Relaxed structures: amorphous Zn0.6Sn0.4O1.4 on GaN

The learned potential PET-MAD made the insulator by melting and quenching. DFT then relaxed each cell, the stacks only partly.

A periodic stack with two interfaces, and hydrogen caps where the channel is cut (Ga120H18N120O86Sn22Zn33), relaxed in r2SCAN:
399
Lattice="9.5674 5.5237 0 -9.5674 5.5237 0 0 0 48.9116" pbc="T T T"
Ga 1.639 2.756 0.021
Ga -4.759 8.278 0.03
Ga -1.557 8.308 0.024
Ga -3.142 5.536 0.076
Ga 0.037 5.522 0.064
Ga 3.214 5.54 0.096
N -3.162 1.832 0.64
N 0.029 1.842 0.596
N -7.929 4.62 0.632
N -4.747 4.604 0.622
N 4.824 4.604 0.621
N 0.041 7.374 0.622
N -1.558 4.601 0.672
N 1.625 4.595 0.675
N -6.344 7.356 0.651
N -3.159 7.38 0.664
N 3.231 7.384 0.661
N -1.56 10.14 0.657
Ga 0.002 1.838 2.567
Ga -7.968 4.608 2.574
Ga -4.785 4.602 2.582
Ga -1.59 4.599 2.608
Ga 1.597 4.599 2.614
Ga 4.795 4.604 2.587
Ga 7.978 4.609 2.589
Ga -6.374 7.36 2.595
Ga -3.185 7.37 2.605
Ga 0.007 7.371 2.585
Ga 3.194 7.375 2.597
Ga 6.38 7.363 2.584
N 0 0 3.237
N -4.784 2.762 3.237
N -1.595 2.762 3.237
N 1.595 2.762 3.237
N 4.784 2.762 3.237
N -6.378 5.524 3.237
N -3.189 5.524 3.237
N 0 5.524 3.237
N 3.189 5.524 3.237
N 6.378 5.524 3.237
N -1.595 8.286 3.237
N 1.595 8.286 3.237
Ga 0 0 5.194
Ga -4.784 2.762 5.194
Ga -1.595 2.762 5.194
Ga 1.595 2.762 5.194
Ga 4.784 2.762 5.194
Ga -6.378 5.524 5.194
Ga -3.189 5.524 5.194
Ga 0 5.524 5.194
Ga 3.189 5.524 5.194
Ga 6.378 5.524 5.194
Ga -1.595 8.286 5.194
Ga 1.595 8.286 5.194
N -3.189 1.841 5.835
N 0 1.841 5.835
N 3.189 1.841 5.835
N -7.973 4.603 5.835
N -4.784 4.603 5.835
N -1.595 4.603 5.835
N 1.595 4.603 5.835
N 4.784 4.603 5.835
N 7.973 4.603 5.835
N -3.189 7.365 5.835
N 0 7.365 5.835
N 3.189 7.365 5.835
Ga -3.189 1.841 7.792
Ga 0 1.841 7.792
Ga 3.189 1.841 7.792
Ga -7.973 4.603 7.792
Ga -4.784 4.603 7.792
Ga -1.595 4.603 7.792
Ga 1.595 4.603 7.792
Ga 4.784 4.603 7.792
Ga 7.973 4.603 7.792
Ga -3.189 7.365 7.792
Ga 0 7.365 7.792
Ga 3.189 7.365 7.792
N 0 0 8.432
N -4.784 2.762 8.432
N -1.595 2.762 8.432
N 1.595 2.762 8.432
N 4.784 2.762 8.432
N -6.378 5.524 8.432
N -3.189 5.524 8.432
N 0 5.524 8.432
N 3.189 5.524 8.432
N 6.378 5.524 8.432
N -1.595 8.286 8.432
N 1.595 8.286 8.432
Ga 0 0 10.389
Ga -4.784 2.762 10.389
Ga -1.595 2.762 10.389
Ga 1.595 2.762 10.389
Ga 4.784 2.762 10.389
Ga -6.378 5.524 10.389
Ga -3.189 5.524 10.389
Ga 0 5.524 10.389
Ga 3.189 5.524 10.389
Ga 6.378 5.524 10.389
Ga -1.595 8.286 10.389
Ga 1.595 8.286 10.389
N -3.189 1.841 11.029
N 0 1.841 11.029
N 3.189 1.841 11.029
N -7.973 4.603 11.029
N -4.784 4.603 11.029
N -1.595 4.603 11.029
N 1.595 4.603 11.029
N 4.784 4.603 11.029
N 7.973 4.603 11.029
N -3.189 7.365 11.029
N 0 7.365 11.029
N 3.189 7.365 11.029
H -3.189 1.841 12.049
H 0 1.841 12.049
H 3.189 1.841 12.049
H -7.973 4.603 12.049
H -1.595 4.603 12.049
H 4.784 4.603 12.049
H -3.189 7.365 12.049
H 0 7.365 12.049
H 3.189 7.365 12.049
H -3.189 1.841 16.009
H 0 1.841 16.009
H 3.189 1.841 16.009
H -7.973 4.603 16.009
H -1.595 4.603 16.009
H 4.784 4.603 16.009
H -3.189 7.365 16.009
H 0 7.365 16.009
H 3.189 7.365 16.009
N -3.189 1.841 17.029
N 0 1.841 17.029
N 3.189 1.841 17.029
N -7.973 4.603 17.029
N -4.784 4.603 17.029
N -1.595 4.603 17.029
N 1.595 4.603 17.029
N 4.784 4.603 17.029
N 7.973 4.603 17.029
N -3.189 7.365 17.029
N 0 7.365 17.029
N 3.189 7.365 17.029
Ga 0 0 17.669
Ga -4.784 2.762 17.669
Ga -1.595 2.762 17.669
Ga 1.595 2.762 17.669
Ga 4.784 2.762 17.669
Ga -6.378 5.524 17.669
Ga -3.189 5.524 17.669
Ga 0 5.524 17.669
Ga 3.189 5.524 17.669
Ga 6.378 5.524 17.669
Ga -1.595 8.286 17.669
Ga 1.595 8.286 17.669
N 0 0 19.626
N -4.784 2.762 19.626
N -1.595 2.762 19.626
N 1.595 2.762 19.626
N 4.784 2.762 19.626
N -6.378 5.524 19.626
N -3.189 5.524 19.626
N 0 5.524 19.626
N 3.189 5.524 19.626
N 6.378 5.524 19.626
N -1.595 8.286 19.626
N 1.595 8.286 19.626
Ga -3.189 1.841 20.266
Ga 0 1.841 20.266
Ga 3.189 1.841 20.266
Ga -7.973 4.603 20.266
Ga -4.784 4.603 20.266
Ga -1.595 4.603 20.266
Ga 1.595 4.603 20.266
Ga 4.784 4.603 20.266
Ga 7.973 4.603 20.266
Ga -3.189 7.365 20.266
Ga 0 7.365 20.266
Ga 3.189 7.365 20.266
N -3.189 1.841 22.223
N 0 1.841 22.223
N 3.189 1.841 22.223
N -7.973 4.603 22.223
N -4.784 4.603 22.223
N -1.595 4.603 22.223
N 1.595 4.603 22.223
N 4.784 4.603 22.223
N 7.973 4.603 22.223
N -3.189 7.365 22.223
N 0 7.365 22.223
N 3.189 7.365 22.223
Ga 0 0 22.863
Ga -4.784 2.762 22.863
Ga -1.595 2.762 22.863
Ga 1.595 2.762 22.863
Ga 4.784 2.762 22.863
Ga -6.378 5.524 22.863
Ga -3.189 5.524 22.863
Ga 0 5.524 22.863
Ga 3.189 5.524 22.863
Ga 6.378 5.524 22.863
Ga -1.595 8.286 22.863
Ga 1.595 8.286 22.863
N 0 0 24.82
N -4.784 2.762 24.82
N -1.595 2.762 24.82
N 1.595 2.762 24.82
N 4.784 2.762 24.82
N -6.378 5.524 24.82
N -3.189 5.524 24.82
N 0 5.524 24.82
N 3.189 5.524 24.82
N 6.378 5.524 24.82
N -1.595 8.286 24.82
N 1.595 8.286 24.82
Ga -1.596 10.119 25.447
Ga -0.002 1.842 25.473
Ga 3.183 1.843 25.464
Ga -4.784 4.61 25.474
Ga -1.599 4.606 25.471
Ga 1.596 4.604 25.455
Ga 4.771 4.599 25.456
Ga -3.194 7.362 25.479
Ga -0.002 7.371 25.48
Ga 3.184 7.365 25.482
Ga 6.369 7.368 25.452
Ga 1.591 10.123 25.458
N -0.043 1.833 27.439
N 3.14 1.84 27.398
N -4.81 4.625 27.439
N -1.62 4.596 27.427
N 1.583 4.613 27.381
N 4.737 4.593 27.401
N -3.228 7.349 27.427
N -0.026 7.378 27.437
N 3.165 7.371 27.442
N 6.32 7.358 27.408
N -1.631 10.104 27.386
N 1.555 10.122 27.392
Ga 6.339 5.491 27.939
Ga -1.646 2.743 28.031
Ga -6.439 5.534 28.023
Ga 0 5.528 28.015
Ga 9.524 5.501 28.013
Ga -4.828 2.793 28.052
Ga 1.559 2.781 28.062
Ga 4.729 2.752 28.057
Ga -3.204 5.523 28.101
Ga 3.158 5.521 28.074
Ga -1.637 8.266 28.081
Ga 1.566 8.296 28.1
O 0.025 5.416 29.845
O 6.349 5.481 29.829
O -1.918 2.748 29.888
O 4.629 2.751 29.882
O 1.575 2.88 29.877
O -6.551 5.513 29.88
O 3.114 5.523 29.933
O -1.857 8.291 29.913
O 1.688 8.412 29.925
O -0.133 10.768 29.854
O -4.766 2.904 29.954
O -3.148 5.485 29.989
Zn -1.53 4.559 30.593
Sn 6.193 7.229 30.828
Zn -4.977 4.734 30.894
Zn -3.454 7.369 30.866
Zn 3.09 1.861 30.96
Sn 1.51 4.604 30.989
Sn -1.686 9.968 31.012
Sn 1.494 10.117 31.035
Zn 4.576 4.449 31.062
Zn 2.91 7.391 31.161
O 7.718 6.434 31.942
O 1.548 0.924 31.957
O 2.986 3.616 32.038
O 6.27 3.711 31.989
O -0.24 3.789 31.989
O -4.781 6.34 31.995
O 4.706 6.612 32.002
O 1.686 6.187 32.227
O 2.953 9.266 32.176
O -0.119 9.653 32.252
Sn -0.122 1.871 32.414
Zn -5.008 6.103 33.838
Zn 3.979 6.267 33.76
Zn 6.125 3.738 33.932
Zn 2.969 3.578 33.984
Zn 0.988 6.061 33.981
Zn 2.648 9.165 34.121
Zn -0.3 10.284 34.15
O -0.208 1.237 34.252
O 4.545 4.617 34.416
O 1.253 4.201 34.632
O 2.612 7.237 34.704
O -1.684 9.112 34.701
O -6.315 7.34 34.804
O -5.288 4.467 34.854
O -3.633 7.315 34.922
Zn 1.441 1.197 35.322
O -0.495 6.026 35.292
O 1.318 10.18 35.262
Sn -1.716 7.489 35.833
Sn 0.458 4.28 36.447
Sn -5.022 7.684 36.405
Zn 2.539 6.984 36.625
Sn -5.357 4.37 36.837
O 1.01 2.376 36.862
Zn 0.839 9.496 37.037
O -3.448 4.159 37.151
O 4.329 3.782 37.321
O -6.033 6.189 37.299
O 1.768 5.48 37.392
O -3.074 7.158 37.447
O -0.647 8.267 37.355
O 2.768 8.699 37.405
O -0.801 4.704 37.985
Zn 1.775 1.297 38.246
O 7.214 4.913 38.341
Sn -2.688 5.359 38.534
Zn 3.255 4.555 38.62
O -8.782 5.142 38.587
Sn -2.106 8.557 38.93
Zn 0.585 5.676 39.121
O 4.146 6.121 39.318
Zn 8.7 5.667 39.418
O -4.429 5.187 39.494
Zn 5.969 5.889 39.473
O 1.712 4.059 39.741
O -1.643 6.623 39.67
O -7.145 6.857 40.03
O 1.215 7.271 39.955
O -3.804 8.707 40.028
Zn 1.153 9.254 40.011
O -2.058 1.324 40.287
O -0.826 9.157 40.424
Zn 2.985 6.933 40.555
Sn -5.71 5.689 40.906
O -6.987 4.199 41.226
Zn -0.599 7.363 41.238
Sn 2.034 2.862 41.302
Zn -1.512 2.534 41.539
O -5.741 7.509 42.01
Sn -3.988 8.529 41.959
O 0.351 2.35 42.277
O -1.672 4.258 42.302
O -2.708 7.151 42.446
O 3.512 7.182 42.354
O 2.143 4.438 42.536
O -4.715 4.82 42.453
O 5.157 4.774 42.544
O 0.173 6.549 42.69
Zn 3.409 9.006 42.925
Zn 0.182 4.655 42.951
Sn -3.008 5.353 43.307
Sn 3.556 5.537 43.434
Zn 0.157 1.732 44.245
Zn 0.046 7.54 44.22
O -1.526 0.933 44.804
O 1.974 6.26 44.832
O -7.738 6.453 44.801
O 0.048 9.287 44.799
O -3.118 3.946 44.862
O 0.113 3.854 44.865
O -1.698 6.258 44.853
O -4.55 6.496 44.939
O 3.246 9.136 44.858
O 3.345 3.787 45.008
O 4.697 6.385 44.973
O -3.025 9.168 44.97
Zn -3.032 1.796 45.795
Zn -7.97 4.619 45.785
Sn -6.287 7.323 45.814
Sn -1.425 10.212 45.815
Zn -4.81 4.561 45.885
Sn -1.507 4.525 46.025
Sn 1.693 4.583 46.012
Zn 5.03 4.611 45.965
Sn -3.033 7.416 45.985
Sn 3.248 7.446 46.018
O -4.714 2.75 47.025
O 6.514 5.528 47.02
O -6.211 5.62 47.017
O -1.773 2.865 47.081
O 1.932 2.859 47.089
O 0.089 5.282 47.119
O -2.944 5.642 47.135
O -4.709 8.203 47.056
O -1.657 8.392 47.101
O 1.836 8.377 47.073
O 0.063 10.837 47.054
O 3.131 5.617 47.153
Ga -4.736 2.76 48.896
Ga -1.579 2.76 48.905
Ga -9.532 5.507 48.859
Ga -6.341 5.525 48.875
Ga 6.434 5.526 48.882
Ga 1.641 8.308 48.883

A periodic stack with two interfaces, and hydrogen caps where the channel is cut (Ga120H18N120O86Sn22Zn33), relaxed in r2SCAN:
399
Lattice="9.5674 5.5237 0 -9.5674 5.5237 0 0 0 48.3465" pbc="T T T"
Ga -1.591 8.302 0.044
Ga 1.601 8.302 0.017
Ga 4.751 8.29 0.03
Ga 1.593 2.773 0.064
Ga 4.787 2.797 0.082
Ga 0.001 5.516 0.071
Ga 3.18 5.531 0.079
Ga -3.191 5.56 0.073
N 3.195 1.844 0.648
N -3.204 1.865 0.629
N -0.037 1.879 0.611
N -7.98 4.643 0.59
N -4.792 4.613 0.624
N 7.974 4.638 0.608
N 0.005 7.371 0.644
N -1.613 4.605 0.658
N 1.599 4.608 0.697
N 4.787 4.636 0.663
N -3.188 7.396 0.683
N 3.175 7.375 0.671
Ga -3.189 1.844 2.584
Ga -0.01 1.843 2.579
Ga -7.974 4.615 2.56
Ga -4.791 4.606 2.584
Ga -1.598 4.596 2.604
Ga 1.596 4.602 2.624
Ga 4.788 4.611 2.606
Ga 7.974 4.614 2.57
Ga -6.377 7.359 2.595
Ga -3.187 7.371 2.621
Ga 0.003 7.367 2.599
Ga 3.186 7.368 2.612
N 0 0 3.237
N -4.784 2.762 3.237
N -1.595 2.762 3.237
N 1.595 2.762 3.237
N 4.784 2.762 3.237
N -6.378 5.524 3.237
N -3.189 5.524 3.237
N 0 5.524 3.237
N 3.189 5.524 3.237
N 6.378 5.524 3.237
N -1.595 8.286 3.237
N 1.595 8.286 3.237
Ga 0 0 5.194
Ga -4.784 2.762 5.194
Ga -1.595 2.762 5.194
Ga 1.595 2.762 5.194
Ga 4.784 2.762 5.194
Ga -6.378 5.524 5.194
Ga -3.189 5.524 5.194
Ga 0 5.524 5.194
Ga 3.189 5.524 5.194
Ga 6.378 5.524 5.194
Ga -1.595 8.286 5.194
Ga 1.595 8.286 5.194
N -3.189 1.841 5.835
N 0 1.841 5.835
N 3.189 1.841 5.835
N -7.973 4.603 5.835
N -4.784 4.603 5.835
N -1.595 4.603 5.835
N 1.595 4.603 5.835
N 4.784 4.603 5.835
N 7.973 4.603 5.835
N -3.189 7.365 5.835
N 0 7.365 5.835
N 3.189 7.365 5.835
Ga -3.189 1.841 7.792
Ga 0 1.841 7.792
Ga 3.189 1.841 7.792
Ga -7.973 4.603 7.792
Ga -4.784 4.603 7.792
Ga -1.595 4.603 7.792
Ga 1.595 4.603 7.792
Ga 4.784 4.603 7.792
Ga 7.973 4.603 7.792
Ga -3.189 7.365 7.792
Ga 0 7.365 7.792
Ga 3.189 7.365 7.792
N 0 0 8.432
N -4.784 2.762 8.432
N -1.595 2.762 8.432
N 1.595 2.762 8.432
N 4.784 2.762 8.432
N -6.378 5.524 8.432
N -3.189 5.524 8.432
N 0 5.524 8.432
N 3.189 5.524 8.432
N 6.378 5.524 8.432
N -1.595 8.286 8.432
N 1.595 8.286 8.432
Ga 0 0 10.389
Ga -4.784 2.762 10.389
Ga -1.595 2.762 10.389
Ga 1.595 2.762 10.389
Ga 4.784 2.762 10.389
Ga -6.378 5.524 10.389
Ga -3.189 5.524 10.389
Ga 0 5.524 10.389
Ga 3.189 5.524 10.389
Ga 6.378 5.524 10.389
Ga -1.595 8.286 10.389
Ga 1.595 8.286 10.389
N -3.189 1.841 11.029
N 0 1.841 11.029
N 3.189 1.841 11.029
N -7.973 4.603 11.029
N -4.784 4.603 11.029
N -1.595 4.603 11.029
N 1.595 4.603 11.029
N 4.784 4.603 11.029
N 7.973 4.603 11.029
N -3.189 7.365 11.029
N 0 7.365 11.029
N 3.189 7.365 11.029
H -3.189 1.841 12.049
H 0 1.841 12.049
H 3.189 1.841 12.049
H -7.973 4.603 12.049
H -1.595 4.603 12.049
H 4.784 4.603 12.049
H -3.189 7.365 12.049
H 0 7.365 12.049
H 3.189 7.365 12.049
H -3.189 1.841 16.009
H 0 1.841 16.009
H 3.189 1.841 16.009
H -7.973 4.603 16.009
H -1.595 4.603 16.009
H 4.784 4.603 16.009
H -3.189 7.365 16.009
H 0 7.365 16.009
H 3.189 7.365 16.009
N -3.189 1.841 17.029
N 0 1.841 17.029
N 3.189 1.841 17.029
N -7.973 4.603 17.029
N -4.784 4.603 17.029
N -1.595 4.603 17.029
N 1.595 4.603 17.029
N 4.784 4.603 17.029
N 7.973 4.603 17.029
N -3.189 7.365 17.029
N 0 7.365 17.029
N 3.189 7.365 17.029
Ga 0 0 17.669
Ga -4.784 2.762 17.669
Ga -1.595 2.762 17.669
Ga 1.595 2.762 17.669
Ga 4.784 2.762 17.669
Ga -6.378 5.524 17.669
Ga -3.189 5.524 17.669
Ga 0 5.524 17.669
Ga 3.189 5.524 17.669
Ga 6.378 5.524 17.669
Ga -1.595 8.286 17.669
Ga 1.595 8.286 17.669
N 0 0 19.626
N -4.784 2.762 19.626
N -1.595 2.762 19.626
N 1.595 2.762 19.626
N 4.784 2.762 19.626
N -6.378 5.524 19.626
N -3.189 5.524 19.626
N 0 5.524 19.626
N 3.189 5.524 19.626
N 6.378 5.524 19.626
N -1.595 8.286 19.626
N 1.595 8.286 19.626
Ga -3.189 1.841 20.266
Ga 0 1.841 20.266
Ga 3.189 1.841 20.266
Ga -7.973 4.603 20.266
Ga -4.784 4.603 20.266
Ga -1.595 4.603 20.266
Ga 1.595 4.603 20.266
Ga 4.784 4.603 20.266
Ga 7.973 4.603 20.266
Ga -3.189 7.365 20.266
Ga 0 7.365 20.266
Ga 3.189 7.365 20.266
N -3.189 1.841 22.223
N 0 1.841 22.223
N 3.189 1.841 22.223
N -7.973 4.603 22.223
N -4.784 4.603 22.223
N -1.595 4.603 22.223
N 1.595 4.603 22.223
N 4.784 4.603 22.223
N 7.973 4.603 22.223
N -3.189 7.365 22.223
N 0 7.365 22.223
N 3.189 7.365 22.223
Ga 0 0 22.863
Ga -4.784 2.762 22.863
Ga -1.595 2.762 22.863
Ga 1.595 2.762 22.863
Ga 4.784 2.762 22.863
Ga -6.378 5.524 22.863
Ga -3.189 5.524 22.863
Ga 0 5.524 22.863
Ga 3.189 5.524 22.863
Ga 6.378 5.524 22.863
Ga -1.595 8.286 22.863
Ga 1.595 8.286 22.863
N 0 0 24.82
N -4.784 2.762 24.82
N -1.595 2.762 24.82
N 1.595 2.762 24.82
N 4.784 2.762 24.82
N -6.378 5.524 24.82
N -3.189 5.524 24.82
N 0 5.524 24.82
N 3.189 5.524 24.82
N 6.378 5.524 24.82
N -1.595 8.286 24.82
N 1.595 8.286 24.82
Ga -3.193 1.844 25.473
Ga -0.001 1.844 25.452
Ga -4.773 4.593 25.47
Ga -1.591 4.599 25.457
Ga 1.597 4.605 25.465
Ga 4.777 4.597 25.467
Ga -6.368 7.363 25.451
Ga -3.187 7.367 25.485
Ga 0 7.376 25.478
Ga 3.189 7.372 25.495
Ga -1.604 10.116 25.473
Ga 1.595 10.116 25.462
N 0.013 1.833 27.383
N -4.735 4.564 27.417
N -1.56 4.582 27.399
N 1.601 4.598 27.425
N 4.755 4.579 27.408
N -6.342 7.332 27.379
N -3.179 7.348 27.435
N 0.001 7.378 27.427
N 6.376 7.353 27.414
N -1.629 10.086 27.428
N 1.595 10.093 27.404
N 3.188 7.374 27.453
Ga -1.591 2.737 28.044
Ga 1.64 2.727 27.986
Ga -6.35 5.476 27.975
Ga -3.142 5.494 28.036
Ga 0.006 5.539 28.005
Ga 6.341 5.506 28.023
Ga -0.018 11.024 27.972
Ga 3.192 5.523 28.054
Ga -4.78 8.27 28.093
Ga -1.598 8.255 28.131
Ga 1.588 8.283 28.138
Ga 4.8 8.268 28.135
O 1.739 2.65 29.834
O -6.307 5.398 29.806
O 9.512 5.507 29.796
O -1.544 2.714 29.891
O -3.014 5.453 29.895
O 6.21 5.513 29.863
O 0.013 5.612 29.897
O 3.169 5.591 29.93
O -4.757 8.223 29.938
O -1.592 8.143 30.015
O 1.494 8.225 30.012
O 4.819 8.211 29.993
Zn 0.115 3.533 30.532
Zn -7.945 6.277 30.451
Zn -4.736 6.322 30.578
Zn 7.921 6.366 30.688
Zn 3.226 3.44 31.143
Sn -1.624 6.388 31.141
Sn 1.617 6.438 31.091
Sn 4.804 6.43 31.12
Zn -3.194 9.165 31.083
Zn -0.047 9.408 31.137
Zn -6.339 3.77 31.231
Zn -3.119 3.587 31.257
O 1.478 4.526 31.906
O 7.892 4.695 31.942
O -7.992 4.856 31.984
O -1.424 4.58 32.097
O 4.708 4.562 32.062
O -4.704 4.701 32.059
O -3.233 7.139 32.138
O 6.41 7.242 32.082
O 3.179 7.31 32.06
O 0.215 1.973 32.169
O -6.236 7.216 32.283
O 0.029 7.186 32.262
Sn 0.075 3.753 33.286
Zn 7.599 6.124 33.279
Sn -7.955 6.435 33.273
Sn -4.733 6.243 33.378
Zn 5.015 4.09 33.891
Zn 0.318 7.043 34.214
O 1.612 2.721 34.328
O -0.148 0.186 34.355
O -1.349 2.847 34.392
O -6.484 5.61 34.416
O 6.368 5.371 34.625
O -4.266 7.851 34.639
O 0.657 5.185 34.661
O -3.696 5.326 34.917
O -1.247 8.053 35.29
Zn -6.377 4.034 35.407
O 3.778 4.843 35.432
O 1.361 8.462 35.383
Zn -2.597 3.828 35.469
Sn -0.165 9.715 35.63
Sn 5.211 6.39 35.845
Zn -0.837 1.692 35.905
Sn 1.938 4.009 35.866
Sn -2.902 6.972 35.866
O 3.898 7.868 35.978
O -2.765 2.05 36.487
O -1.766 5.36 36.526
O 0.543 2.715 36.878
Zn 2.238 7.273 36.868
O 0.067 0.046 37.05
O 3.075 2.772 37.102
O -6.619 5.091 37.227
Zn 4.736 3.732 37.252
O 1.427 5.538 37.267
Sn 1.82 1.233 37.55
O -3.527 7.851 37.525
O 5.272 5.545 37.666
Sn -0.426 5.273 37.967
Zn 6.33 7.018 38.389
O 2.504 8.139 38.569
O -3.949 3.385 38.728
Sn -5.741 4.144 38.793
O -1.29 6.733 38.958
O -0.674 3.8 39.188
Zn -3.349 7.033 39.275
O -5.114 6.028 39.425
O 1.631 1.264 39.565
O -2.026 1.539 39.847
Zn -2.513 3.749 39.928
Zn -0.074 2.12 39.971
Zn 1.674 8.109 40.224
O -6.589 4.065 40.748
Zn -1.141 6.876 40.878
Sn -6.325 6.284 41.016
O -2.964 7.448 41.2
O -1.994 4.944 41.368
O 0.556 7.391 41.437
O 3.908 2.771 41.531
O 5.455 7.843 41.532
Sn 7.115 6.807 41.828
O -0.764 2.373 41.884
O 1.196 4.46 41.878
O 6.936 4.876 41.882
Zn 5.701 3.376 42.109
O -4.951 5.358 42.211
O 1.92 1.168 42.458
Sn -5.266 3.473 42.597
Sn -0.62 4.223 42.648
Sn 2.306 3.082 42.691
Zn -3.193 6.03 42.69
Zn 0.854 7.707 43.272
Zn 7.817 4.597 43.636
O 2.743 8.574 43.726
O -1.529 5.493 43.903
O 7.577 6.652 44.003
O -0.303 9.021 43.982
O -3.913 3.559 44.211
O 6.183 3.622 44.172
O 0.359 3.282 44.279
O 1.575 6.217 44.409
O 4.578 6.44 44.411
O -4.259 6.571 44.354
O 3.118 3.562 44.462
Zn -0.308 1.696 45.315
Zn 4.841 4.651 45.283
Sn 6.156 7.371 45.315
Zn -4.669 4.916 45.441
Sn 2.997 7.337 45.361
Sn 1.523 4.516 45.51
Sn -3.086 7.633 45.506
Zn -1.638 4.714 45.654
Zn -6.25 7.437 45.694
Zn 0.13 9.346 45.767
O -0.022 0.137 46.411
O -1.842 2.802 46.375
O -6.148 5.674 46.428
O 6.191 5.694 46.481
O 4.598 8.23 46.505
O -1.534 8.295 46.537
O 1.648 8.324 46.515
O 1.689 2.764 46.569
O 4.904 2.897 46.566
O -0.012 5.163 46.618
O 3.037 5.538 46.557
O -3.071 5.719 46.566
Ga -0.009 0.059 48.259
Ga -1.635 2.787 48.309
Ga -6.371 5.54 48.254
Ga 6.368 5.549 48.3
